Relaxed structures from a DFT study of an O vacancy in a stack of monoclinic HfO2(010) between Mo(110) electrodes with 5.6 more O per nm²

They can include metastable forms and reference structures, such as a clean host or a free molecule. Learned potentials proposed many of the starting structures, and made any amorphous part.

A periodic cell (Hf56Mo75O123), relaxed in r2SCAN:
254
Lattice="10.59 0 0 -1.6816 10.0883 0 -0.1836 -0.7258 30.254" pbc="T T T"
Mo 4.975 2.483 0.046
Mo 7.858 5.639 0.006
Mo 7.558 0.491 0.102
Mo 7.629 3.084 0.088
Mo -0.21 3.831 0.122
Mo -0.067 6.456 0.072
Mo 8.114 8.344 0.062
Mo 0.192 9.112 0.112
Mo 6.172 1.385 2.146
Mo 3.747 3.436 2.135
Mo 3.989 6.121 2.121
Mo 4.22 8.787 2.114
Mo 6.983 9.493 2.149
Mo 0.767 0.042 2.159
Mo 3.476 0.72 2.165
Mo 8.954 2.091 2.239
Mo 1.019 2.714 2.172
Mo 6.443 4.106 2.241
Mo 9.129 4.774 2.243
Mo 1.29 5.446 2.219
Mo 6.658 6.783 2.211
Mo -1.184 7.419 2.222
Mo 1.523 8.1 2.206
Mo 7.41 0.408 4.383
Mo 10.109 1.07 4.396
Mo 2.248 1.75 4.38
Mo 4.944 2.418 4.369
Mo 7.66 3.099 4.386
Mo -0.203 3.768 4.431
Mo 2.511 4.458 4.383
Mo 5.189 5.106 4.402
Mo 7.923 5.779 4.431
Mo 0.045 6.446 4.436
Mo 2.77 7.14 4.401
Mo 5.474 7.797 4.387
Mo 8.191 8.475 4.427
Mo 0.301 9.135 4.416
Mo 3.023 9.811 4.364
Mo 6.202 1.386 6.515
Mo 1.062 2.77 6.543
Mo 0.771 0.038 6.649
Mo 3.497 0.75 6.587
Mo 8.915 2.065 6.608
Mo 3.727 3.443 6.642
Mo 6.403 4.093 6.563
Mo 9.168 4.775 6.627
Mo 6.673 6.78 6.621
Mo 1.523 8.139 6.625
Mo 4.246 8.817 6.61
Mo 6.956 9.448 6.623
Mo 1.272 5.465 6.665
Mo 3.967 6.134 6.66
Mo -1.199 7.429 6.685
Mo 3.056 9.845 8.641
Mo 10.202 1.295 8.676
Mo 5.026 2.373 8.718
Mo 7.582 2.947 8.692
Mo 7.862 5.631 8.738
Mo 0.256 9.195 8.735
Mo 7.4 0.39 8.837
Mo 2.245 1.733 8.788
Mo 2.415 4.31 8.823
Mo 5.276 5.107 8.837
Mo -0.201 3.904 8.862
Mo 0.077 6.545 8.945
Mo 2.702 7.237 8.889
Mo 5.452 7.783 8.851
Mo 8.002 8.435 8.908
O 9.32 0.093 9.984
O 3.551 5.453 10.066
O 9.422 5.417 10.212
O -0.926 8.137 10.229
O -0.25 2.53 10.544
O 2.389 2.907 10.544
O 2.135 0.255 10.627
O 6.525 5.267 10.608
O 4.073 7.903 10.55
O 6.805 7.862 10.584
O 4.998 2.786 10.693
O 7.755 2.941 10.689
O 1.37 7.107 10.655
O 7.012 0.363 10.941
Hf 8.798 1.413 11.541
Hf 3.646 1.479 11.51
Hf 8.049 6.426 11.534
Hf 2.926 6.446 11.75
Hf 0.296 8.676 11.898
Hf 0.965 3.432 11.97
Hf 6.331 3.63 11.988
Hf 5.472 8.737 11.987
O 2.076 9.711 12.49
O 2.609 4.683 12.634
O 7.964 4.8 12.747
O 7.198 9.78 12.692
O -1.178 7.357 12.881
O -0.411 2.242 13.057
O 2.253 2.192 13.051
O 4.891 2.289 13.118
O 6.759 7.3 13.118
O 4.117 7.385 13.114
O 7.55 2.29 13.157
O 1.49 7.354 13.172
O 0.068 4.75 13.318
O 5.294 4.824 13.344
O -0.644 9.756 13.402
O 6.301 -0.315 13.583
Hf 3.673 3.694 14.125
Hf 8.975 3.689 14.123
Hf 8.171 8.702 14.08
Hf 2.86 8.778 14.166
Hf 0.159 6.44 14.536
Hf 0.974 1.362 14.58
Hf 6.269 1.439 14.602
Hf 5.467 6.463 14.583
O 9.85 0.338 15.229
O 4.49 0.405 15.233
O 3.709 5.417 15.23
O 9.033 5.407 15.239
O 2.396 2.795 15.578
O 7.713 2.824 15.632
O -1.041 7.836 15.638
O 1.592 7.869 15.645
O 6.894 7.859 15.608
O -0.234 2.804 15.675
O 5.04 2.847 15.713
O 4.233 7.826 15.761
O 1.071 5.408 16.018
O 6.385 5.389 16.027
O 1.88 0.365 16.09
O 7.165 0.407 16.124
Hf 3.623 1.443 16.746
Hf 8.937 1.417 16.72
Hf 2.81 6.484 16.725
Hf 8.102 6.469 16.704
Hf 1.05 3.684 17.142
Hf 6.356 3.676 17.167
Hf 0.229 8.707 17.15
Hf 5.509 8.73 17.168
O 3.644 -0.31 17.823
O 8.956 -0.314 17.825
O 2.797 4.73 17.806
O 8.088 4.741 17.826
O -0.368 2.291 18.195
O 4.926 2.288 18.216
O -1.208 7.34 18.178
O 2.27 2.302 18.269
O 7.577 2.292 18.283
O 1.476 7.321 18.286
O 6.693 7.325 18.265
O 0.152 4.737 18.637
O 5.428 4.753 18.635
O 1.015 -0.328 18.671
O 6.3 -0.347 18.681
Hf 3.703 3.695 19.311
Hf 9.001 3.685 19.305
Hf 2.866 8.711 19.299
Hf 8.164 8.73 19.308
Hf 0.998 1.413 19.745
Hf 5.447 6.474 19.749
Hf 6.294 1.41 19.756
Hf 0.161 6.459 19.756
O 4.567 0.372 20.429
O 9.853 0.372 20.411
O 3.699 5.431 20.4
O 9.003 5.428 20.398
O 2.43 2.806 20.79
O 7.721 2.816 20.782
O 1.58 7.858 20.796
O 6.879 7.871 20.783
O -0.22 2.815 20.86
O 5.073 2.825 20.859
O -1.06 7.855 20.868
O 4.228 7.851 20.873
O 7.211 0.374 21.25
O 1.066 5.409 21.241
O 6.351 5.432 21.241
O 1.907 0.377 21.257
Hf 3.651 1.415 21.899
Hf 8.946 1.434 21.902
Hf 2.799 6.477 21.914
Hf 8.095 6.483 21.896
Hf 1.072 3.657 22.334
Hf 6.357 3.686 22.32
Hf 0.231 8.72 22.339
Hf 5.509 8.725 22.344
O 3.641 -0.304 23.042
O 8.939 -0.299 23.02
O 2.809 4.729 22.992
O 8.101 4.739 22.966
O -0.348 2.274 23.378
O 4.929 2.286 23.368
O 7.58 2.295 23.42
O 1.437 7.332 23.433
O 4.073 7.348 23.42
O 6.726 7.337 23.436
O -1.209 7.352 23.384
O 2.29 2.287 23.482
O 6.266 -0.305 23.823
O 0.166 4.728 23.808
O 5.449 4.727 23.827
O 1.032 -0.311 23.86
Hf 3.703 3.68 24.479
Hf 9.005 3.698 24.454
Hf 2.875 8.764 24.531
Hf 8.188 8.755 24.474
Hf 6.275 1.448 24.907
Hf 0.169 6.44 24.907
Hf 5.459 6.452 24.933
Hf 1.035 1.398 24.99
O 3.731 5.365 25.629
O 9.01 5.428 25.57
O 9.956 0.32 25.692
O 4.612 0.363 25.732
O 7.684 2.875 25.889
O 1.602 7.804 25.92
O 6.935 7.87 25.912
O -0.265 2.815 25.986
O 5.081 2.825 26.009
O 2.381 2.879 25.998
O -1.017 7.855 26.088
O 4.257 7.776 26.18
O 7.299 0.339 26.263
O 1.032 5.41 26.436
O 6.401 5.478 26.417
O 2.092 0.364 26.477
Hf 8.882 1.519 27.037
Hf 2.788 6.367 27.123
Hf 8.163 6.505 27.123
Hf 3.686 1.668 27.152
Hf 0.305 8.653 27.432
Hf 5.687 8.76 27.373
Hf 6.42 3.741 27.511
Hf 0.878 3.613 27.578
O 8.082 4.833 28.228
O 7.392 2.188 28.322
O 8.704 -0.091 28.389
O 1.975 7.799 28.448
O -0.457 2.233 28.491
O 2.169 2.344 28.519
O 4.725 3.061 28.502
O 2.146 4.941 28.537
O 6.805 7.384 28.486
O -0.886 7.206 28.649
O 3.946 0.479 28.837
O 4.216 6.066 28.829
O 1.1 -0.274 28.928
O 4.497 8.791 29.031
Mo 9.923 0.38 30.073
Mo 2.116 1.008 30.209
Mo 2.179 3.664 30.234
Mo 5.015 4.461 30.168
Mo 2.481 6.344 30.167
Mo 5.39 7.07 30.175
Mo 2.664 8.996 30.188

A periodic cell (Hf56Mo75O123), relaxed in HSE06:
254
Lattice="10.59 0 0 -1.6816 10.0883 0 -0.1836 -0.7258 30.254" pbc="T T T"
Mo 7.859 5.653 0.032
Mo 7.589 0.498 0.117
Mo 4.97 2.494 0.078
Mo 7.635 3.086 0.108
Mo -0.062 6.476 0.099
Mo 8.105 8.327 0.083
Mo 0.179 9.128 0.144
Mo -0.183 3.834 0.15
Mo 3.753 3.44 2.142
Mo 4 6.119 2.132
Mo 4.22 8.791 2.12
Mo 0.775 0.046 2.165
Mo 3.48 0.72 2.178
Mo 6.175 1.387 2.152
Mo 8.961 2.091 2.248
Mo 1.018 2.714 2.192
Mo 9.137 4.776 2.245
Mo 1.299 5.452 2.233
Mo 6.66 6.782 2.23
Mo -1.175 7.414 2.228
Mo 1.526 8.098 2.217
Mo 6.991 9.495 2.15
Mo 6.457 4.102 2.253
Mo 7.413 0.41 4.389
Mo 10.104 1.073 4.395
Mo 2.252 1.754 4.386
Mo 4.95 2.42 4.369
Mo 7.664 3.107 4.379
Mo -0.198 3.764 4.43
Mo 2.515 4.466 4.383
Mo 5.192 5.103 4.402
Mo 7.932 5.778 4.43
Mo 0.047 6.445 4.432
Mo 2.78 7.149 4.402
Mo 5.482 7.796 4.385
Mo 8.2 8.477 4.43
Mo 0.303 9.133 4.417
Mo 3.028 9.811 4.358
Mo 6.21 1.387 6.5
Mo 1.069 2.764 6.532
Mo 0.775 0.04 6.65
Mo 3.51 0.751 6.581
Mo 8.919 2.07 6.602
Mo 3.737 3.44 6.636
Mo 6.411 4.094 6.555
Mo 9.177 4.78 6.619
Mo 1.285 5.458 6.644
Mo 6.675 6.78 6.604
Mo 1.528 8.14 6.614
Mo 4.246 8.825 6.609
Mo 6.96 9.447 6.617
Mo 3.977 6.13 6.652
Mo -1.193 7.429 6.669
Mo 3.069 9.848 8.613
Mo 10.181 1.306 8.654
Mo 5.04 2.376 8.699
Mo 7.581 2.944 8.679
Mo 7.868 5.63 8.712
Mo 0.267 9.201 8.698
Mo 7.418 0.407 8.813
Mo 2.252 1.744 8.761
Mo -0.204 3.907 8.829
Mo 2.433 4.307 8.789
Mo 5.281 5.107 8.817
Mo 5.471 7.773 8.832
Mo 0.084 6.561 8.922
Mo 2.701 7.235 8.866
Mo 7.995 8.434 8.883
O 9.311 0.083 9.944
O 3.554 5.466 10.023
O 9.426 5.43 10.163
O -0.902 8.139 10.161
O -0.257 2.531 10.511
O 2.381 2.912 10.517
O 4.072 7.909 10.504
O 2.144 0.255 10.591
O 6.533 5.268 10.568
O 1.375 7.106 10.619
O 6.804 7.861 10.556
O 4.992 2.785 10.667
O 7.746 2.944 10.671
O 7.022 0.363 10.908
Hf 8.79 1.416 11.506
Hf 3.633 1.487 11.479
Hf 8.041 6.42 11.505
Hf 2.926 6.449 11.716
Hf 0.958 3.438 11.938
Hf 0.296 8.683 11.865
Hf 6.325 3.63 11.962
Hf 5.474 8.745 11.957
O 2.057 9.72 12.476
O 2.605 4.689 12.607
O 8.87 -0.302 12.67
O 7.957 4.801 12.723
O -1.184 7.37 12.842
O 2.242 2.206 13.028
O -0.416 2.254 13.032
O 4.883 2.299 13.098
O 7.542 2.3 13.137
O 6.755 7.308 13.095
O 1.485 7.362 13.145
O 4.114 7.39 13.082
O 0.059 4.751 13.298
O 5.289 4.824 13.326
O -0.656 9.76 13.373
O 6.285 -0.311 13.552
Hf 3.669 3.699 14.106
Hf 8.97 3.692 14.104
Hf 8.169 8.708 14.056
Hf 2.857 8.782 14.144
Hf 0.157 6.437 14.517
Hf 0.969 1.363 14.559
Hf 6.264 1.437 14.584
Hf 5.464 6.463 14.565
O 9.855 0.337 15.216
O 4.498 0.401 15.226
O 3.712 5.419 15.216
O 9.035 5.408 15.224
O 2.396 2.79 15.564
O 7.711 2.818 15.62
O -1.041 7.83 15.62
O 1.591 7.862 15.629
O 6.894 7.852 15.592
O -0.235 2.796 15.662
O 5.039 2.839 15.702
O 4.234 7.821 15.743
O 1.074 5.407 16
O 6.386 5.391 16.015
O 1.886 0.365 16.069
O 7.173 0.403 16.102
Hf 3.619 1.442 16.736
Hf 8.934 1.414 16.709
Hf 2.804 6.482 16.713
Hf 8.098 6.467 16.693
Hf 1.047 3.687 17.133
Hf 0.226 8.712 17.139
Hf 6.353 3.679 17.159
Hf 5.507 8.733 17.158
O 3.63 -0.308 17.822
O 8.944 -0.311 17.824
O 2.784 4.734 17.806
O 8.077 4.743 17.823
O -0.373 2.299 18.19
O 4.92 2.296 18.211
O -1.214 7.349 18.171
O 2.265 2.309 18.263
O 7.571 2.3 18.278
O 1.467 7.33 18.281
O 6.688 7.335 18.263
O 0.14 4.738 18.63
O 5.418 4.755 18.629
O 1.002 -0.325 18.661
O 6.288 -0.346 18.672
Hf 3.701 3.699 19.31
Hf 8.999 3.687 19.304
Hf 2.861 8.715 19.298
Hf 8.162 8.733 19.309
Hf 0.995 1.411 19.746
Hf 6.29 1.408 19.756
Hf 0.157 6.456 19.757
Hf 5.446 6.471 19.752
O 4.573 0.368 20.437
O 9.859 0.37 20.419
O 3.706 5.428 20.41
O 9.009 5.425 20.406
O 2.43 2.797 20.793
O 7.722 2.807 20.785
O 1.581 7.849 20.801
O 6.881 7.861 20.788
O -0.22 2.806 20.866
O 5.074 2.815 20.865
O -1.059 7.846 20.874
O 4.23 7.843 20.88
O 1.071 5.407 21.242
O 6.361 5.427 21.242
O 1.914 0.373 21.257
O 7.217 0.371 21.251
Hf 3.648 1.412 21.907
Hf 8.944 1.432 21.912
Hf 2.795 6.474 21.923
Hf 8.093 6.479 21.907
Hf 1.07 3.66 22.345
Hf 6.358 3.686 22.329
Hf 0.231 8.721 22.35
Hf 5.508 8.728 22.354
O 8.931 -0.299 23.035
O 2.797 4.729 23.008
O 8.092 4.739 22.987
O 3.633 -0.303 23.057
O -0.353 2.282 23.395
O 4.925 2.291 23.383
O 7.576 2.3 23.432
O 1.433 7.339 23.45
O 6.722 7.343 23.449
O -1.212 7.358 23.402
O 4.068 7.355 23.434
O 2.284 2.292 23.491
O 6.258 -0.305 23.836
O 0.158 4.729 23.823
O 5.438 4.728 23.833
O 1.025 -0.31 23.874
Hf 3.702 3.678 24.492
Hf 9.005 3.697 24.475
Hf 2.872 8.766 24.548
Hf 8.186 8.759 24.491
Hf 6.273 1.444 24.927
Hf 0.167 6.435 24.931
Hf 5.456 6.447 24.946
Hf 1.036 1.394 25.015
O 3.739 5.36 25.647
O 9.019 5.425 25.599
O 9.961 0.319 25.713
O 4.619 0.361 25.757
O 7.685 2.864 25.909
O 1.606 7.794 25.946
O 6.934 7.869 25.934
O -0.264 2.806 26.024
O 5.079 2.819 26.033
O 2.389 2.86 26.011
O -1.013 7.844 26.126
O 4.261 7.765 26.202
O 7.3 0.339 26.29
O 6.41 5.474 26.427
O 2.099 0.352 26.504
O 1.037 5.406 26.465
Hf 8.879 1.513 27.068
Hf 2.792 6.355 27.146
Hf 8.151 6.503 27.145
Hf 3.68 1.671 27.178
Hf 5.681 8.758 27.402
Hf 6.415 3.743 27.541
Hf 0.315 8.643 27.47
Hf 0.865 3.62 27.627
O 8.058 4.846 28.264
O 8.689 -0.092 28.42
O 7.409 2.21 28.35
O -0.451 2.197 28.541
O 2.166 2.351 28.544
O 4.729 3.051 28.534
O 6.8 7.39 28.511
O 2.006 7.788 28.475
O 2.164 4.933 28.562
O -0.881 7.218 28.706
O 3.916 0.489 28.898
O 4.222 6.053 28.881
O 1.122 -0.274 28.962
O 4.51 8.788 29.078
Mo 9.927 0.399 30.079
Mo 2.148 1.011 30.215
Mo 2.164 3.662 30.248
Mo 5.017 4.479 30.196
Mo 2.476 6.353 30.175
Mo 5.404 7.07 30.199
Mo 2.665 8.995 30.214

A periodic cell (Hf56Mo75O123, net moment 1 μB), relaxed in HSE06:
254
Lattice="10.59 0 0 -1.6816 10.0883 0 -0.1836 -0.7258 30.254" pbc="T T T"
Mo 2.35 4.386 0.003
Mo 7.85 5.652 0.036
Mo 7.578 0.494 0.121
Mo 4.956 2.492 0.078
Mo 7.626 3.09 0.109
Mo -0.2 3.84 0.149
Mo -0.07 6.477 0.096
Mo 8.092 8.341 0.101
Mo 0.158 9.133 0.145
Mo 6.163 1.388 2.148
Mo 3.742 3.441 2.143
Mo 3.989 6.122 2.132
Mo 4.211 8.793 2.119
Mo 0.764 0.053 2.174
Mo 3.465 0.72 2.175
Mo 8.947 2.094 2.248
Mo 1.006 2.716 2.191
Mo 9.126 4.779 2.246
Mo 1.287 5.455 2.231
Mo 6.65 6.78 2.231
Mo -1.188 7.417 2.23
Mo 1.513 8.101 2.216
Mo 6.978 9.496 2.155
Mo 6.445 4.103 2.252
Mo 7.4 0.413 4.387
Mo 10.093 1.074 4.393
Mo 2.242 1.758 4.384
Mo 4.937 2.422 4.367
Mo 7.652 3.108 4.378
Mo -0.209 3.767 4.43
Mo 2.505 4.468 4.381
Mo 5.181 5.106 4.401
Mo 7.92 5.78 4.429
Mo 0.038 6.449 4.431
Mo 2.767 7.15 4.399
Mo 5.469 7.798 4.388
Mo 8.188 8.477 4.432
Mo 0.292 9.135 4.418
Mo 3.016 9.814 4.357
Mo 6.198 1.39 6.499
Mo 1.058 2.767 6.529
Mo 0.762 0.041 6.647
Mo 3.498 0.752 6.579
Mo 8.906 2.069 6.6
Mo 3.726 3.443 6.63
Mo 6.399 4.096 6.552
Mo 9.168 4.781 6.615
Mo 1.274 5.462 6.647
Mo 6.664 6.785 6.609
Mo 1.514 8.142 6.612
Mo 4.234 8.826 6.605
Mo 6.949 9.453 6.614
Mo 3.967 6.133 6.654
Mo -1.206 7.429 6.671
Mo 10.168 1.303 8.647
Mo 3.047 9.855 8.606
Mo 5.029 2.385 8.695
Mo 7.577 2.949 8.668
Mo 7.857 5.629 8.707
Mo 0.248 9.2 8.696
Mo 7.39 0.401 8.814
Mo 2.239 1.75 8.752
Mo -0.212 3.905 8.823
Mo 2.431 4.303 8.787
Mo 5.269 5.099 8.812
Mo 5.456 7.795 8.824
Mo 0.077 6.554 8.915
Mo 2.694 7.245 8.868
Mo 7.981 8.439 8.883
O 9.299 0.086 9.947
O 3.547 5.465 10.024
O 9.421 5.424 10.162
O -0.929 8.135 10.186
O -0.258 2.529 10.515
O 2.38 2.906 10.522
O 4.076 7.892 10.543
O 2.142 0.25 10.597
O 6.531 5.28 10.576
O 1.366 7.11 10.628
O 6.8 7.871 10.567
O 4.988 2.808 10.668
O 7.747 2.949 10.67
O 7.012 0.368 10.929
Hf 3.641 1.483 11.442
Hf 8.787 1.417 11.493
Hf 8.049 6.434 11.476
Hf 2.927 6.456 11.709
Hf 0.295 8.679 11.847
Hf 0.958 3.44 11.922
Hf 6.331 3.646 11.944
Hf 5.471 8.742 11.955
O 2.054 9.727 12.486
O 2.607 4.691 12.606
O 8.87 -0.295 12.676
O 7.962 4.817 12.72
O -1.184 7.366 12.86
O 2.245 2.21 13.029
O -0.414 2.259 13.037
O 4.887 2.291 13.096
O 7.543 2.311 13.138
O 6.749 7.312 13.11
O 1.48 7.365 13.143
O 4.099 7.39 13.126
O 0.054 4.76 13.292
O 5.294 4.82 13.34
O -0.657 9.758 13.374
O 6.286 -0.318 13.575
Hf 8.166 8.716 14.044
Hf 3.663 3.686 14.077
Hf 8.967 3.704 14.081
Hf 2.84 8.798 14.126
Hf 0.973 1.365 14.539
Hf 0.133 6.453 14.484
Hf 6.262 1.454 14.562
Hf 5.456 6.46 14.565
O 9.86 0.343 15.216
O 4.511 0.398 15.244
O 3.701 5.405 15.204
O 9.035 5.407 15.233
O 2.401 2.792 15.567
O 7.717 2.833 15.622
O -1.05 7.831 15.628
O 1.574 7.861 15.618
O 6.894 7.862 15.6
O -0.228 2.8 15.665
O 5.044 2.838 15.704
O 4.229 7.788 15.854
O 1.074 5.393 15.975
O 6.388 5.395 16.02
O 1.889 0.367 16.066
O 7.206 0.423 16.087
Hf 3.622 1.447 16.726
Hf 8.961 1.446 16.693
Hf 2.741 6.427 16.657
Hf 8.102 6.461 16.691
Hf 1.046 3.669 17.133
Hf 0.223 8.718 17.131
Hf 5.582 8.789 17.11
Hf 6.359 3.678 17.15
O 3.622 -0.299 17.831
O 8.976 -0.296 17.816
O 2.779 4.743 17.817
O 8.073 4.745 17.838
O -0.363 2.305 18.191
O 4.929 2.292 18.213
O -1.216 7.347 18.176
O 2.271 2.314 18.265
O 7.576 2.289 18.274
O 1.495 7.335 18.279
O 6.653 7.348 18.272
O 0.139 4.746 18.614
O 5.415 4.764 18.619
O 6.273 -0.419 18.661
O 1.013 -0.33 18.669
Hf 3.71 3.692 19.312
Hf 9.008 3.689 19.31
Hf 8.173 8.732 19.32
Hf 2.823 8.767 19.343
Hf 6.307 1.405 19.748
Hf 1.006 1.409 19.753
Hf 5.498 6.432 19.811
Hf 0.166 6.455 19.756
O 4.56 0.378 20.426
O 9.868 0.368 20.419
O 3.734 5.425 20.413
O 9.028 5.421 20.415
O 2.444 2.8 20.79
O 7.731 2.796 20.778
O 4.245 7.835 20.842
O 6.906 7.844 20.801
O 1.588 7.858 20.806
O -0.209 2.805 20.862
O 5.095 2.799 20.859
O -1.044 7.846 20.875
O 7.222 0.359 21.23
O 1.09 5.407 21.227
O 6.399 5.402 21.24
O 1.924 0.374 21.257
Hf 3.644 1.426 21.933
Hf 8.954 1.43 21.92
Hf 2.803 6.472 21.93
Hf 8.124 6.478 21.932
Hf 1.074 3.665 22.351
Hf 6.372 3.663 22.35
Hf 0.238 8.727 22.366
Hf 5.519 8.728 22.361
O 8.936 -0.303 23.032
O 2.806 4.729 23.003
O 8.103 4.73 22.993
O 3.645 -0.302 23.053
O -0.346 2.288 23.389
O 4.936 2.292 23.381
O 7.585 2.288 23.427
O 1.446 7.337 23.444
O 6.737 7.337 23.444
O -1.197 7.362 23.403
O 4.084 7.359 23.41
O 2.294 2.291 23.477
O 6.269 -0.303 23.826
O 0.168 4.737 23.815
O 5.45 4.73 23.821
O 1.032 -0.302 23.87
Hf 3.713 3.68 24.503
Hf 9.022 3.698 24.491
Hf 8.2 8.761 24.507
Hf 2.887 8.762 24.559
Hf 6.283 1.438 24.943
Hf 0.184 6.439 24.947
Hf 1.051 1.397 25.032
Hf 5.475 6.445 24.955
O 3.752 5.366 25.638
O 9.039 5.426 25.604
O 9.97 0.324 25.709
O 4.628 0.359 25.75
O 7.694 2.861 25.902
O 1.617 7.794 25.941
O 6.945 7.868 25.932
O -0.253 2.806 26.026
O 5.088 2.82 26.027
O 2.406 2.858 25.989
O -0.999 7.854 26.112
O 4.272 7.77 26.182
O 7.31 0.33 26.282
O 6.423 5.469 26.417
O 2.105 0.354 26.5
O 1.053 5.401 26.46
Hf 8.88 1.512 27.074
Hf 3.68 1.678 27.184
Hf 2.803 6.349 27.155
Hf 8.168 6.51 27.16
Hf 5.686 8.754 27.414
Hf 0.327 8.644 27.491
Hf 6.419 3.748 27.556
Hf 0.846 3.634 27.66
O 7.402 2.202 28.34
O 8.063 4.846 28.26
O 8.69 -0.095 28.412
O -0.462 2.197 28.544
O 2.16 2.357 28.529
O 4.724 3.052 28.526
O 6.805 7.385 28.505
O 2.024 7.787 28.46
O 2.158 4.939 28.568
O -0.867 7.214 28.668
O 3.906 0.484 28.887
O 4.224 6.052 28.872
O 1.106 -0.268 28.957
O 4.503 8.788 29.073
Mo 9.918 0.397 30.084
Mo 2.133 1.017 30.215
Mo 5.014 4.472 30.193
Mo 2.472 6.357 30.18
Mo 5.395 7.069 30.203
Mo 2.653 8.992 30.21
